Relaxed point defects in HfTa5N6 (P-62m)

Each is one defect in a periodic cell, named by the atoms that it adds and removes. Nearby atoms may have rearranged, and its site needn't be the most stable one. Unless it was free, the lattice is the bulk crystal's, which may come from another functional.

One N vacancy (Hf8N47Ta40), relaxed in r2SCAN:
95
Lattice="5.2209 9.0428 0 5.2209 -9.0428 0 0 0 -11.7019" pbc="T T T"
Ta 5.221 -6.045 -10.236
Ta 5.218 -3.019 -10.241
Ta 2.616 -1.495 -10.208
Ta 7.827 -1.503 -10.243
Ta 2.616 1.495 -10.208
Ta 7.827 1.503 -10.243
Ta 5.218 3.019 -10.241
Ta 5.221 6.045 -10.236
N 4.206 -7.285 -8.78
N 6.807 -6.294 -8.768
Ta 2.608 -4.516 -8.779
N 4.649 -4.525 -8.78
N 6.816 -2.758 -8.781
N 4.209 -1.775 -8.768
Ta 0.021 0 -8.786
Ta 5.217 0 -8.776
N 7.255 0 -8.781
N 4.209 1.775 -8.768
N 6.816 2.758 -8.781
Ta 2.608 4.516 -8.779
N 4.649 4.525 -8.78
N 6.807 6.294 -8.768
N 4.206 7.285 -8.78
N 2.068 0 -8.726
Ta 5.218 -6.03 -7.314
Ta 5.226 -3.018 -7.315
Ta 2.614 -1.509 -7.304
Ta 7.833 -1.506 -7.316
Ta 2.614 1.509 -7.304
Ta 7.833 1.506 -7.316
Ta 5.226 3.018 -7.315
Ta 5.218 6.03 -7.314
Hf 2.611 -4.523 -5.851
N 4.71 -4.523 -5.851
N 1.561 -2.704 -5.851
N 6.784 -2.704 -5.851
N 4.177 -1.821 -5.851
N 9.393 -1.815 -5.851
Hf 0 0 -5.851
N 2.104 0 -5.851
Hf 5.223 0 -5.851
N 7.319 0 -5.851
N 4.177 1.821 -5.851
N 9.393 1.815 -5.851
N 1.561 2.704 -5.851
N 6.784 2.704 -5.851
Hf 2.611 4.523 -5.851
N 4.71 4.523 -5.851
Ta 5.218 -6.03 -4.388
Ta 5.226 -3.018 -4.387
Ta 2.614 -1.509 -4.398
Ta 7.833 -1.506 -4.386
Ta 2.614 1.509 -4.398
Ta 7.833 1.506 -4.386
Ta 5.226 3.018 -4.387
Ta 5.218 6.03 -4.388
N 2.068 0 -2.976
N 4.206 -7.285 -2.922
N 6.807 -6.294 -2.934
Ta 2.608 -4.516 -2.923
N 4.649 -4.525 -2.922
N 6.816 -2.758 -2.921
N 4.209 -1.775 -2.934
Ta 0.021 0 -2.916
Ta 5.217 0 -2.926
N 7.255 0 -2.921
N 4.209 1.775 -2.934
N 6.816 2.758 -2.921
Ta 2.608 4.516 -2.923
N 4.649 4.525 -2.922
N 6.807 6.294 -2.934
N 4.206 7.285 -2.922
Ta 5.221 -6.045 -1.466
Ta 5.218 -3.019 -1.461
Ta 2.616 -1.495 -1.494
Ta 7.827 -1.503 -1.459
Ta 2.616 1.495 -1.494
Ta 7.827 1.503 -1.459
Ta 5.218 3.019 -1.461
Ta 5.221 6.045 -1.466
Hf 2.6 -4.487 0
N 4.701 -4.537 0
N 6.785 -2.72 0
N 1.549 -2.611 0
N 4.135 -1.82 0
N 9.4 -1.772 0
Hf 0.072 0 0
Hf 5.181 0 0
N 7.293 0 0
N 4.135 1.82 0
N 9.4 1.772 0
N 1.549 2.611 0
N 6.785 2.72 0
Hf 2.6 4.487 0
N 4.701 4.537 0
